Relaxed point defects in Bi4Cu4S9 (Pnma)

Each is one defect in a periodic cell, named by the atoms that it adds and removes. Nearby atoms may have rearranged, and its site needn't be the most stable one. Unless it was free, the lattice is the bulk crystal's, which may come from another functional.

Bi in place of one S atom (Bi49Cu48S107, charge -1), relaxed in r2SCAN:
204
Lattice="0 0 -11.6162 0 -11.7712 0 -31.8959 0 0" pbc="T T T"
S -24.315 -4.909 -11.583
Cu -22.165 -4.905 -10.853
Cu -22.22 -8.823 -10.843
Cu -22.184 -0.985 -10.85
Cu -16.403 -8.826 -10.66
S -4.572 -8.828 -10.69
Cu -16.406 -4.905 -10.661
S -4.572 -4.904 -10.688
Cu -16.408 -0.984 -10.661
S -4.572 -0.98 -10.69
S -11.027 -10.788 -10.485
S -11.025 -6.865 -10.485
S -11.025 -2.94 -10.485
Cu -27.583 -10.794 -10.387
Bi -13.068 -8.822 -10.413
Cu -27.597 -6.699 -10.376
S -18.651 -4.914 -10.35
Bi -13.066 -4.9 -10.412
Cu -27.597 -3.07 -10.376
Bi -13.069 -0.977 -10.414
S -18.65 -8.82 -10.34
S -0.983 -8.846 -10.256
S -0.98 -4.908 -10.268
S -18.653 -0.997 -10.337
S -0.982 -0.956 -10.254
Bi -31.005 -10.789 -10.073
S -15.268 -10.793 -10.08
Cu -26.062 -8.673 -10.113
Bi -31.033 -6.878 -10.078
S -15.263 -6.866 -10.079
Bi -31.035 -2.924 -10.076
S -15.265 -2.944 -10.079
Cu -26.018 -1.114 -10.144
Bi -7.028 -8.825 -9.897
Bi -7.028 -4.903 -9.898
Bi -7.028 -0.978 -9.898
Cu -25.605 -4.894 -9.785
S -28.731 -8.821 -9.689
S -28.865 -4.892 -9.668
S -28.749 -0.978 -9.68
S -21.816 -10.792 -9.567
S -21.816 -6.865 -9.594
S -21.813 -2.945 -9.592
Bi -3.453 -10.785 -8.894
Bi -3.452 -6.86 -8.893
Bi -3.453 -2.939 -8.892
Bi -25.367 -10.783 -8.783
S -25.843 -6.837 -8.78
S -25.847 -2.943 -8.795
S -9.874 -10.796 -8.696
S -9.872 -6.872 -8.697
S -9.872 -2.948 -8.697
Bi -19.407 -10.797 -8.452
Bi -19.416 -6.891 -8.513
Bi -19.42 -2.933 -8.506
S -5.868 -10.79 -7.833
S -12.818 -8.828 -7.761
S -5.866 -6.867 -7.834
S -12.815 -4.906 -7.761
S -5.866 -2.942 -7.833
S -12.818 -0.984 -7.761
Cu -9.765 -8.834 -7.631
Cu -9.767 -4.91 -7.631
Cu -9.765 -0.987 -7.631
Bi -23.002 -8.842 -7.512
Bi -22.994 -4.904 -7.486
Bi -23.012 -0.965 -7.513
S -31.25 -10.79 -7.311
Bi -15.044 -10.793 -7.287
S -31.279 -6.861 -7.33
Bi -15.051 -6.869 -7.288
S -31.28 -2.95 -7.327
Bi -15.051 -2.949 -7.291
Cu -11.603 -10.79 -7.127
S -16.884 -8.83 -7.141
S -2.751 -8.825 -7.071
Cu -11.603 -6.866 -7.127
S -16.904 -4.908 -7.134
S -2.767 -4.901 -7.073
Cu -11.602 -2.943 -7.127
S -16.883 -0.986 -7.141
S -2.752 -0.977 -7.071
Bi -28.938 -8.866 -6.996
S -26.988 -6.838 -6.989
Bi -29.068 -4.906 -6.974
S -26.992 -2.97 -7.001
Bi -28.947 -0.949 -6.984
S -27.029 -10.793 -6.8
S -20.447 -8.847 -6.722
Cu -0.507 -8.827 -6.741
S -20.521 -4.906 -6.719
Cu -0.52 -4.906 -6.75
S -20.443 -0.968 -6.724
Cu -0.508 -0.983 -6.74
Cu -6.226 -8.827 -6.57
Cu -6.225 -4.904 -6.57
Cu -6.226 -0.98 -6.57
S -8.396 -8.827 -5.887
S -8.395 -4.903 -5.889
S -8.395 -0.98 -5.887
S -23.486 -10.791 -5.67
S -23.518 -6.857 -5.692
S -23.524 -2.955 -5.692
Cu -25.705 -6.867 -5.08
Cu -25.714 -2.951 -5.1
Cu -31.518 -10.79 -4.87
Cu -25.669 -10.794 -4.943
S -11.375 -10.789 -4.879
Cu -31.428 -6.866 -4.879
S -11.375 -6.865 -4.878
Cu -31.443 -2.942 -4.875
S -11.375 -2.942 -4.878
S -4.926 -8.825 -4.678
S -4.926 -4.903 -4.675
S -4.925 -0.98 -4.678
Bi -2.887 -10.784 -4.615
S -29.188 -6.878 -4.576
Bi -2.881 -6.862 -4.613
S -29.199 -2.942 -4.575
Bi -2.882 -2.937 -4.612
S -29.293 -10.801 -4.48
S -14.962 -10.788 -4.451
Cu -20.239 -8.825 -4.481
S -14.959 -6.867 -4.451
Cu -20.252 -4.906 -4.483
S -14.962 -2.939 -4.452
Cu -20.235 -0.984 -4.483
Bi -16.826 -8.825 -4.27
S -0.695 -8.81 -4.273
Bi -16.828 -4.905 -4.266
S -0.678 -4.908 -4.28
Bi -16.826 -0.978 -4.271
S -0.699 -0.997 -4.271
Bi -8.92 -10.787 -4.086
Bi -8.918 -6.863 -4.087
Bi -8.917 -2.94 -4.087
Cu -22.104 -10.782 -3.961
Cu -22.142 -6.862 -3.956
Cu -22.144 -2.935 -3.959
S -19.018 -10.786 -3.802
S -26.07 -8.801 -3.797
S -19.013 -6.863 -3.82
S -26.099 -4.905 -3.85
S -19.011 -2.944 -3.823
S -26.071 -1.016 -3.8
Bi -12.495 -8.822 -3.084
Bi -12.494 -4.899 -3.083
Bi -12.495 -0.974 -3.084
S -21.96 -8.822 -2.916
S -6.069 -8.834 -2.882
S -21.962 -4.898 -2.917
S -6.071 -4.91 -2.882
S -21.955 -0.974 -2.921
S -6.068 -0.987 -2.883
Bi -28.487 -8.842 -2.729
Bi -28.475 -4.913 -2.743
Bi -28.486 -0.99 -2.727
S -3.119 -10.791 -1.959
S -10.082 -8.829 -2.024
S -3.116 -6.866 -1.956
S -10.082 -4.905 -2.023
S -3.115 -2.946 -1.955
S -10.083 -0.981 -2.024
Bi -24.85 -10.793 -1.805
Cu -6.181 -10.796 -1.822
Bi -24.849 -6.855 -1.802
Cu -6.182 -6.872 -1.822
Bi -24.844 -2.972 -1.808
Cu -6.182 -2.948 -1.822
S -16.574 -8.826 -1.505
Bi -0.89 -8.833 -1.48
S -16.573 -4.903 -1.504
Bi -0.881 -4.909 -1.491
S -16.578 -0.98 -1.505
Bi -0.89 -0.984 -1.48
S -30.941 -10.793 -1.312
S -13.195 -10.786 -1.261
Cu -4.329 -8.829 -1.32
S -30.94 -6.876 -1.338
S -13.194 -6.863 -1.261
Cu -4.329 -4.905 -1.32
S -30.94 -2.94 -1.334
S -13.194 -2.938 -1.262
Cu -4.329 -0.981 -1.321
Bi -18.809 -10.795 -1.136
S -20.852 -8.826 -1.095
Bi -18.801 -6.873 -1.127
S -20.832 -4.908 -1.11
Bi -18.797 -2.958 -1.133
S -20.835 -0.99 -1.108
S -27.332 -10.797 -1.016
S -27.318 -6.84 -0.982
S -27.314 -2.972 -0.982
Cu -15.438 -10.791 -0.923
Cu -15.437 -6.865 -0.921
Cu -15.437 -2.942 -0.923
Cu -9.724 -10.789 -0.761
Cu -9.724 -6.866 -0.761
Cu -9.724 -2.942 -0.762
S -7.554 -10.789 -0.081
S -7.554 -6.865 -0.08
S -7.554 -2.942 -0.081
S -24.375 -8.8 0
S -24.334 -1.016 -0.024

Bi in place of one S atom (Bi49Cu48S107, charge +2, atomic moments summing to 0.8 μB), relaxed in r2SCAN:
204
Lattice="0 0 -11.6162 0 -11.7712 0 -31.8959 0 0" pbc="T T T"
S -24.41 -8.813 -11.526
S -24.294 -4.903 -11.548
S -24.427 -0.988 -11.497
Cu -22.237 -8.824 -10.786
Cu -22.147 -4.905 -10.781
Cu -22.25 -0.982 -10.762
Cu -16.414 -8.827 -10.669
S -4.573 -8.812 -10.691
Cu -16.426 -4.906 -10.669
S -4.572 -4.891 -10.691
Cu -16.425 -0.981 -10.668
S -4.574 -0.965 -10.692
S -11.037 -10.781 -10.486
S -11.037 -6.858 -10.487
S -11.037 -2.932 -10.487
Cu -27.688 -10.787 -10.395
Bi -13.067 -8.811 -10.429
Cu -27.588 -6.663 -10.369
Bi -13.068 -4.886 -10.429
Cu -27.575 -3.247 -10.376
Bi -13.068 -0.963 -10.43
S -0.967 -8.857 -10.288
S -18.661 -8.831 -10.309
S -18.671 -4.91 -10.31
S -0.942 -4.889 -10.298
S -18.669 -0.988 -10.304
S -0.958 -0.958 -10.291
Bi -31.043 -10.781 -10.151
Bi -31.044 -6.864 -10.167
Bi -31.037 -2.945 -10.177
Cu -26.287 -1.181 -10.226
S -15.291 -10.794 -10.081
Cu -26.229 -8.689 -10.128
S -15.289 -6.864 -10.081
S -15.293 -2.945 -10.083
Bi -7.046 -8.811 -9.91
Bi -7.045 -4.887 -9.913
Bi -7.046 -0.963 -9.909
Cu -25.607 -4.934 -9.766
S -28.638 -8.811 -9.689
S -28.591 -1.012 -9.687
S -28.859 -4.937 -9.64
S -21.802 -10.787 -9.525
S -21.815 -6.873 -9.518
S -21.811 -2.945 -9.515
Bi -25.364 -10.836 -8.885
Bi -3.479 -10.768 -8.907
Bi -3.478 -6.846 -8.902
Bi -3.48 -2.92 -8.906
S -9.893 -10.792 -8.693
S -25.791 -6.896 -8.732
S -9.892 -6.869 -8.695
S -25.801 -2.96 -8.744
S -9.891 -2.944 -8.695
Bi -19.359 -10.8 -8.5
Bi -19.367 -6.873 -8.497
Bi -19.363 -2.951 -8.484
S -5.865 -10.784 -7.825
S -12.841 -8.824 -7.768
S -5.855 -6.86 -7.82
S -12.839 -4.902 -7.769
S -5.859 -2.937 -7.824
S -12.842 -0.979 -7.768
Cu -9.776 -8.83 -7.632
Cu -9.78 -4.906 -7.633
Cu -9.775 -0.983 -7.633
Bi -22.932 -4.9 -7.481
Bi -22.891 -8.812 -7.406
S -31.195 -6.853 -7.36
S -31.18 -2.904 -7.369
Bi -22.876 -1.004 -7.407
S -31.185 -10.774 -7.348
Bi -15.049 -10.787 -7.311
Bi -15.054 -6.864 -7.314
Bi -15.052 -2.942 -7.316
Cu -11.632 -10.789 -7.128
S -16.906 -8.824 -7.133
S -2.695 -8.805 -7.082
Cu -11.631 -6.864 -7.128
S -16.912 -4.9 -7.132
S -2.695 -4.877 -7.086
Cu -11.631 -2.942 -7.128
S -16.9 -0.978 -7.135
S -2.703 -0.958 -7.083
Bi -28.935 -8.955 -6.972
S -26.947 -6.879 -6.958
S -26.943 -3.004 -6.965
Bi -28.928 -1.053 -6.964
Bi -29.045 -4.991 -6.942
S -26.929 -10.83 -6.841
Cu -0.448 -8.829 -6.767
Cu -0.444 -4.902 -6.78
Cu -0.46 -0.972 -6.768
S -20.444 -8.831 -6.654
S -20.487 -4.908 -6.695
Cu -6.227 -8.825 -6.571
Cu -6.226 -4.903 -6.571
S -20.419 -0.979 -6.65
Cu -6.227 -0.979 -6.571
S -8.398 -8.819 -5.893
S -8.398 -4.896 -5.896
S -8.398 -0.973 -5.893
S -23.417 -10.79 -5.618
S -23.478 -6.855 -5.645
S -23.472 -2.962 -5.644
Cu -25.666 -2.941 -5.051
Cu -25.609 -10.798 -4.952
Cu -25.667 -6.867 -5.047
Cu -31.479 -10.786 -4.901
S -11.387 -10.781 -4.88
Cu -31.382 -6.866 -4.921
S -11.388 -6.857 -4.879
Cu -31.388 -2.941 -4.933
S -11.387 -2.934 -4.879
Bi -2.897 -10.781 -4.658
S -4.916 -8.821 -4.685
Bi -2.901 -6.861 -4.659
S -4.917 -4.895 -4.684
Bi -2.902 -2.927 -4.657
S -4.917 -0.97 -4.685
S -29.132 -6.875 -4.584
S -29.138 -2.932 -4.593
S -29.238 -10.788 -4.518
S -14.987 -10.785 -4.448
Cu -20.259 -8.827 -4.402
S -14.992 -6.863 -4.444
Cu -20.267 -4.904 -4.447
S -14.991 -2.933 -4.446
Cu -20.26 -0.981 -4.392
Bi -16.824 -8.818 -4.284
S -0.649 -8.798 -4.308
Bi -16.827 -4.897 -4.288
S -0.618 -4.897 -4.324
Bi -16.826 -0.974 -4.283
S -0.649 -0.996 -4.311
Bi -8.932 -10.78 -4.098
Bi -8.932 -6.855 -4.1
Bi -8.932 -2.933 -4.099
Cu -22.036 -10.785 -3.886
Cu -22.123 -6.866 -3.894
Cu -22.118 -2.935 -3.887
S -19.082 -10.79 -3.765
S -26.03 -8.816 -3.772
S -19.064 -6.865 -3.799
S -26.022 -4.898 -3.786
S -19.07 -2.944 -3.79
S -26.035 -1.003 -3.774
Bi -12.491 -8.812 -3.082
Bi -12.492 -4.889 -3.08
Bi -12.492 -0.965 -3.081
S -6.044 -8.831 -2.879
S -6.047 -4.907 -2.878
S -6.044 -0.984 -2.877
S -22.008 -8.82 -2.822
S -21.988 -4.901 -2.844
Bi -28.475 -0.984 -2.751
S -22.021 -0.978 -2.816
Bi -28.473 -8.851 -2.734
Bi -28.444 -4.924 -2.728
S -3.083 -10.788 -1.979
S -10.087 -8.824 -2.022
S -3.087 -6.863 -1.982
S -10.088 -4.901 -2.021
S -3.085 -2.942 -1.981
S -10.087 -0.977 -2.023
Bi -24.847 -10.778 -1.783
Cu -6.191 -10.794 -1.83
Cu -6.19 -6.87 -1.83
Bi -24.836 -2.969 -1.769
Cu -6.191 -2.947 -1.83
Bi -24.823 -6.85 -1.749
Bi -0.894 -8.825 -1.569
Bi -0.882 -4.9 -1.598
Bi -0.894 -0.977 -1.569
S -16.604 -8.832 -1.497
S -16.604 -4.903 -1.5
S -16.606 -0.978 -1.499
S -30.923 -10.784 -1.353
S -30.916 -6.861 -1.369
S -30.917 -2.94 -1.377
S -13.207 -10.778 -1.258
Cu -4.318 -8.828 -1.321
S -13.211 -6.856 -1.258
Cu -4.317 -4.905 -1.321
S -13.21 -2.93 -1.259
Cu -4.317 -0.981 -1.321
Bi -18.795 -6.877 -1.15
Bi -18.823 -10.799 -1.123
S -20.835 -4.912 -1.059
Bi -18.8 -2.953 -1.146
S -27.334 -10.791 -1.037
S -20.871 -8.819 -1.03
S -27.308 -6.838 -0.98
S -27.31 -2.966 -0.972
S -20.886 -0.995 -1.021
Cu -15.445 -10.791 -0.923
Cu -15.451 -6.868 -0.931
Cu -15.45 -2.94 -0.929
Cu -9.733 -10.788 -0.764
Cu -9.733 -6.865 -0.764
Cu -9.733 -2.941 -0.764
S -7.561 -10.777 -0.089
S -7.561 -6.854 -0.09
S -7.561 -2.93 -0.089

Cu in place of one Bi atom (Bi47Cu49S108, charge -2), loosely relaxed in r2SCAN:
204
Lattice="0 0 -11.6162 0 -11.7712 0 -31.8959 0 0" pbc="T T T"
S -24.328 -4.912 -11.593
S -24.27 -8.876 -11.546
S -24.271 -0.939 -11.536
Cu -22.12 -8.831 -10.871
Cu -22.179 -4.906 -10.887
Cu -22.111 -0.98 -10.873
Cu -16.417 -8.828 -10.681
S -4.577 -8.825 -10.706
Cu -16.41 -4.904 -10.679
S -4.576 -4.903 -10.705
Cu -16.415 -0.98 -10.68
S -4.576 -0.981 -10.706
S -11.031 -10.787 -10.493
S -11.032 -6.864 -10.493
S -11.031 -2.94 -10.493
S -18.655 -8.833 -10.375
Bi -13.072 -8.822 -10.43
S -18.65 -4.911 -10.379
Bi -13.073 -4.898 -10.431
S -18.654 -0.989 -10.374
Bi -13.072 -0.974 -10.43
Cu -27.603 -10.788 -10.323
S -0.984 -8.836 -10.278
Cu -27.58 -6.866 -10.295
S -0.987 -4.9 -10.275
Cu -27.582 -2.944 -10.296
S -0.984 -0.97 -10.277
Bi -30.992 -10.788 -10.086
S -15.273 -10.79 -10.098
Bi -30.992 -6.855 -10.07
S -15.272 -6.868 -10.098
Bi -30.99 -2.946 -10.073
S -15.271 -2.941 -10.098
Bi -7.02 -8.825 -9.898
Bi -7.02 -4.9 -9.902
Bi -7.018 -0.977 -9.899
Cu -25.604 -8.821 -9.787
Cu -25.605 -4.899 -9.786
Cu -25.594 -0.958 -9.764
S -28.847 -4.905 -9.655
S -21.772 -10.793 -9.62
S -28.831 -8.818 -9.622
S -21.778 -6.862 -9.624
S -21.775 -2.952 -9.624
S -28.829 -0.985 -9.624
Bi -3.429 -10.783 -8.914
Bi -3.43 -6.86 -8.91
Bi -3.431 -2.935 -8.91
S -25.863 -6.858 -8.753
S -25.87 -2.937 -8.757
S -25.888 -10.777 -8.732
S -9.889 -10.796 -8.697
S -9.889 -6.872 -8.697
S -9.89 -2.949 -8.696
Bi -19.387 -10.797 -8.54
Bi -19.396 -6.871 -8.549
Bi -19.394 -2.956 -8.548
S -5.86 -10.79 -7.853
S -5.859 -6.866 -7.851
S -5.859 -2.942 -7.85
S -12.836 -8.83 -7.774
S -12.837 -4.906 -7.774
S -12.837 -0.982 -7.774
Bi -22.999 -8.834 -7.555
Cu -9.766 -8.834 -7.639
Bi -22.994 -4.909 -7.558
Cu -9.766 -4.911 -7.638
Bi -22.996 -0.983 -7.557
Cu -9.766 -0.987 -7.639
S -31.275 -10.789 -7.335
Bi -15.062 -10.792 -7.307
S -31.295 -6.866 -7.336
Bi -15.062 -6.868 -7.306
S -31.293 -2.941 -7.336
Bi -15.063 -2.945 -7.306
S -16.905 -8.83 -7.152
S -16.905 -4.906 -7.153
S -16.904 -0.982 -7.153
Cu -11.622 -10.79 -7.134
S -2.761 -8.825 -7.094
Cu -11.623 -6.867 -7.133
S -2.762 -4.899 -7.092
Cu -11.623 -2.943 -7.133
S -2.761 -0.974 -7.093
S -26.982 -10.791 -6.89
Bi -29.012 -8.832 -6.919
S -26.994 -6.859 -6.938
Bi -29.043 -4.913 -6.898
S -26.995 -2.96 -6.94
Bi -29.009 -0.993 -6.922
S -20.513 -8.83 -6.786
S -20.509 -4.908 -6.779
S -20.511 -0.984 -6.784
Cu -0.513 -8.829 -6.744
Cu -0.513 -4.905 -6.742
Cu -0.513 -0.981 -6.743
Cu -6.216 -8.827 -6.584
Cu -6.217 -4.903 -6.585
Cu -6.216 -0.98 -6.583
S -8.39 -8.824 -5.904
S -8.39 -4.9 -5.903
S -8.39 -0.977 -5.903
S -23.516 -10.796 -5.761
S -23.514 -6.87 -5.759
S -23.514 -2.947 -5.761
Cu -25.692 -6.881 -5.04
Cu -25.692 -2.933 -5.04
Cu -31.426 -10.791 -4.866
Cu -25.659 -10.792 -4.939
S -11.369 -10.789 -4.889
Cu -31.455 -6.868 -4.857
S -11.369 -6.865 -4.889
Cu -31.457 -2.943 -4.859
S -11.369 -2.941 -4.889
S -4.924 -8.826 -4.689
S -4.925 -4.902 -4.69
S -4.923 -0.979 -4.689
S -29.185 -10.796 -4.56
Bi -2.871 -10.783 -4.601
Cu -20.275 -8.833 -4.55
Bi -2.872 -6.859 -4.597
S -29.215 -6.827 -4.598
S -29.217 -2.998 -4.601
Bi -2.873 -2.94 -4.596
S -14.95 -10.789 -4.473
S -14.948 -6.864 -4.474
Cu -20.259 -4.906 -4.544
S -14.949 -2.94 -4.474
Cu -20.275 -0.977 -4.548
Bi -16.814 -8.825 -4.284
S -0.698 -8.837 -4.29
Bi -16.812 -4.902 -4.28
S -0.709 -4.906 -4.285
Bi -16.815 -0.978 -4.284
S -0.697 -0.975 -4.289
Bi -8.904 -10.782 -4.103
Bi -8.904 -6.859 -4.103
Bi -8.904 -2.935 -4.102
Cu -22.186 -10.789 -3.991
Cu -22.159 -6.867 -4.001
Cu -22.153 -2.939 -4.009
S -19.012 -10.788 -3.879
S -19.008 -6.868 -3.88
S -19.008 -2.939 -3.879
S -26.006 -8.805 -3.795
S -26.026 -4.906 -3.829
S -25.999 -1.01 -3.792
Bi -12.487 -8.823 -3.101
Bi -12.487 -4.899 -3.101
Bi -12.487 -0.976 -3.102
S -21.97 -8.83 -2.977
S -21.96 -4.902 -2.982
S -21.973 -0.976 -2.977
S -6.094 -8.834 -2.912
S -6.097 -4.91 -2.915
S -6.094 -0.985 -2.912
Bi -28.393 -4.911 -2.785
Bi -28.339 -8.863 -2.665
Bi -28.336 -0.961 -2.664
S -3.15 -10.791 -1.962
S -10.081 -8.828 -2.034
S -3.158 -6.863 -1.963
S -10.081 -4.904 -2.034
S -3.158 -2.947 -1.962
S -10.08 -0.98 -2.034
Cu -6.188 -10.796 -1.834
Cu -6.186 -6.872 -1.834
Cu -6.187 -2.949 -1.835
Bi -24.847 -7.024 -1.71
Bi -24.846 -2.798 -1.695
S -16.567 -8.828 -1.525
Bi -0.895 -8.826 -1.473
S -16.561 -4.905 -1.526
Bi -0.875 -4.907 -1.468
S -16.568 -0.981 -1.525
Bi -0.893 -0.988 -1.471
S -30.984 -10.79 -1.368
S -30.947 -6.869 -1.352
S -30.947 -2.946 -1.354
S -13.192 -10.786 -1.277
Cu -4.362 -8.827 -1.333
S -13.19 -6.863 -1.276
Cu -4.363 -4.905 -1.333
S -13.191 -2.938 -1.276
Cu -4.361 -0.981 -1.333
Bi -18.828 -10.794 -1.202
S -20.842 -8.829 -1.167
Bi -18.825 -6.873 -1.204
S -20.847 -4.907 -1.163
Bi -18.825 -2.944 -1.203
S -20.839 -0.986 -1.17
S -27.446 -10.798 -0.983
Cu -15.434 -10.791 -0.939
S -27.316 -6.886 -0.921
Cu -15.433 -6.867 -0.94
S -27.316 -2.931 -0.92
Cu -15.433 -2.944 -0.94
Cu -9.725 -10.789 -0.765
Cu -9.725 -6.865 -0.765
Cu -9.725 -2.942 -0.765
Cu -25.323 -10.791 -0.357
S -7.556 -10.788 -0.089
S -7.556 -6.865 -0.091
S -7.556 -2.94 -0.091

Cu in place of one Bi atom (Bi47Cu49S108, charge -1, atomic moments summing to 0.9 μB), loosely relaxed in r2SCAN:
204
Lattice="0 0 -11.6162 0 -11.7712 0 -31.8959 0 0" pbc="T T T"
S -24.317 -4.91 -11.6
S -24.285 -8.901 -11.531
S -24.244 -0.936 -11.517
Cu -22.138 -8.831 -10.857
Cu -22.175 -4.902 -10.866
Cu -22.086 -0.98 -10.855
Cu -16.414 -8.828 -10.683
S -4.576 -8.822 -10.703
Cu -16.41 -4.904 -10.682
S -4.576 -4.9 -10.702
Cu -16.413 -0.981 -10.682
S -4.576 -0.978 -10.704
S -11.032 -10.787 -10.495
S -11.032 -6.864 -10.494
S -11.032 -2.94 -10.495
S -18.655 -8.835 -10.365
Bi -13.068 -8.822 -10.438
S -18.651 -4.913 -10.369
Bi -13.068 -4.898 -10.438
S -18.653 -0.989 -10.362
Bi -13.068 -0.974 -10.438
Cu -27.637 -10.79 -10.3
S -0.98 -8.834 -10.281
Cu -27.58 -6.866 -10.297
S -0.985 -4.9 -10.28
Cu -27.583 -2.944 -10.299
S -0.977 -0.972 -10.281
Bi -31.005 -10.79 -10.111
S -15.274 -10.79 -10.1
Bi -31.006 -6.856 -10.094
S -15.274 -6.868 -10.1
Bi -31.001 -2.946 -10.098
S -15.273 -2.943 -10.1
Bi -7.027 -8.823 -9.903
Bi -7.028 -4.899 -9.906
Bi -7.026 -0.975 -9.903
Cu -25.635 -8.821 -9.789
Cu -25.649 -4.897 -9.845
Cu -25.602 -0.95 -9.785
S -28.836 -4.906 -9.668
S -21.756 -10.792 -9.613
S -28.824 -8.808 -9.626
S -21.775 -6.866 -9.626
S -21.761 -2.947 -9.619
S -28.827 -0.995 -9.631
Bi -3.447 -10.78 -8.911
Bi -3.448 -6.856 -8.909
Bi -3.449 -2.932 -8.909
S -25.855 -6.845 -8.756
S -25.864 -2.936 -8.765
S -25.908 -10.776 -8.715
S -9.889 -10.796 -8.698
S -9.89 -6.873 -8.698
S -9.89 -2.95 -8.698
Bi -19.365 -10.798 -8.536
Bi -19.38 -6.874 -8.548
Bi -19.372 -2.958 -8.543
S -5.866 -10.789 -7.846
S -12.838 -8.83 -7.778
S -5.865 -6.865 -7.845
S -12.839 -4.906 -7.779
S -5.865 -2.941 -7.844
S -12.838 -0.982 -7.779
Cu -9.768 -8.835 -7.639
Cu -9.768 -4.911 -7.638
Cu -9.768 -0.988 -7.639
Bi -22.969 -8.841 -7.536
Bi -22.971 -4.911 -7.547
Bi -22.964 -0.986 -7.538
S -31.263 -10.781 -7.335
Bi -15.058 -10.794 -7.317
S -31.28 -6.855 -7.334
Bi -15.06 -6.87 -7.317
S -31.277 -2.936 -7.333
Bi -15.059 -2.947 -7.317
S -16.906 -8.832 -7.156
S -16.906 -4.907 -7.156
S -16.905 -0.983 -7.156
Cu -11.622 -10.791 -7.135
S -2.755 -8.819 -7.091
Cu -11.623 -6.867 -7.134
S -2.757 -4.893 -7.089
Cu -11.624 -2.943 -7.134
S -2.754 -0.969 -7.09
S -26.985 -2.961 -6.953
S -26.995 -10.799 -6.883
Bi -29.033 -8.854 -6.947
S -26.985 -6.863 -6.946
Bi -29.051 -4.937 -6.939
Bi -29.035 -1.026 -6.942
S -20.502 -8.832 -6.76
S -20.505 -4.91 -6.767
S -20.497 -0.986 -6.759
Cu -0.509 -8.829 -6.745
Cu -0.512 -4.906 -6.743
Cu -0.508 -0.983 -6.747
Cu -6.223 -8.827 -6.579
Cu -6.223 -4.904 -6.58
Cu -6.222 -0.98 -6.578
S -8.394 -8.824 -5.902
S -8.394 -4.901 -5.902
S -8.393 -0.977 -5.902
S -23.507 -10.8 -5.751
S -23.505 -6.871 -5.752
S -23.505 -2.951 -5.753
Cu -25.692 -2.934 -5.051
Cu -25.691 -6.876 -5.047
Cu -31.425 -10.792 -4.866
Cu -25.663 -10.793 -4.946
S -11.373 -10.789 -4.891
Cu -31.448 -6.867 -4.857
S -11.373 -6.864 -4.89
Cu -31.449 -2.944 -4.859
S -11.373 -2.941 -4.89
S -4.925 -8.824 -4.688
S -4.926 -4.9 -4.688
S -4.924 -0.976 -4.687
S -29.178 -10.795 -4.553
Bi -2.884 -10.781 -4.613
Bi -2.885 -6.855 -4.61
S -29.203 -6.816 -4.588
S -29.204 -2.979 -4.587
Bi -2.885 -2.937 -4.609
S -14.954 -10.788 -4.474
Cu -20.274 -8.833 -4.516
S -14.953 -6.866 -4.475
Cu -20.261 -4.906 -4.526
S -14.954 -2.939 -4.475
Cu -20.271 -0.977 -4.515
Bi -16.811 -8.825 -4.296
S -0.684 -8.832 -4.291
Bi -16.809 -4.902 -4.295
S -0.698 -4.902 -4.286
Bi -16.811 -0.978 -4.296
S -0.686 -0.975 -4.291
Bi -8.91 -10.783 -4.102
Bi -8.91 -6.859 -4.102
Bi -8.91 -2.936 -4.101
Cu -22.174 -10.787 -3.982
Cu -22.154 -6.866 -3.991
Cu -22.151 -2.938 -3.993
S -19.018 -10.787 -3.871
S -19.014 -6.866 -3.874
S -19.012 -2.942 -3.876
S -26.012 -8.797 -3.803
S -26.012 -4.903 -3.817
S -26.001 -1.012 -3.799
Bi -12.487 -8.822 -3.101
Bi -12.488 -4.898 -3.1
Bi -12.487 -0.974 -3.101
S -21.983 -8.828 -2.956
S -21.967 -4.902 -2.965
S -21.981 -0.975 -2.957
S -6.086 -8.834 -2.905
S -6.088 -4.91 -2.907
S -6.085 -0.985 -2.905
Bi -28.404 -4.906 -2.776
Bi -28.364 -8.852 -2.68
Bi -28.349 -0.96 -2.677
S -3.139 -10.79 -1.965
S -10.081 -8.828 -2.034
S -3.147 -6.863 -1.967
S -10.081 -4.904 -2.034
S -3.147 -2.947 -1.966
S -10.08 -0.98 -2.034
Cu -6.186 -10.796 -1.831
Cu -6.183 -6.872 -1.831
Cu -6.184 -2.949 -1.832
Bi -24.857 -7.039 -1.729
Bi -24.853 -2.803 -1.724
S -16.575 -8.828 -1.527
Bi -0.901 -8.826 -1.496
S -16.568 -4.905 -1.529
Bi -0.883 -4.906 -1.492
S -16.576 -0.98 -1.526
Bi -0.899 -0.987 -1.496
S -30.983 -10.79 -1.364
S -13.195 -10.785 -1.277
Cu -4.354 -8.827 -1.332
S -30.943 -6.867 -1.349
S -13.194 -6.862 -1.277
Cu -4.355 -4.904 -1.331
S -30.941 -2.945 -1.349
S -13.195 -2.937 -1.277
Cu -4.354 -0.981 -1.332
Bi -18.815 -10.792 -1.209
S -20.843 -8.827 -1.156
Bi -18.817 -6.872 -1.213
S -20.845 -4.907 -1.154
Bi -18.812 -2.95 -1.215
S -20.825 -0.99 -1.169
S -27.467 -10.779 -0.959
Cu -15.437 -10.791 -0.939
S -27.314 -6.884 -0.925
Cu -15.436 -6.867 -0.94
S -27.309 -2.922 -0.92
Cu -15.436 -2.944 -0.941
Cu -9.725 -10.789 -0.766
Cu -9.726 -6.865 -0.766
Cu -9.725 -2.942 -0.766
Cu -25.351 -10.823 -0.321
S -7.556 -10.787 -0.09
S -7.556 -6.863 -0.091
S -7.555 -2.939 -0.092
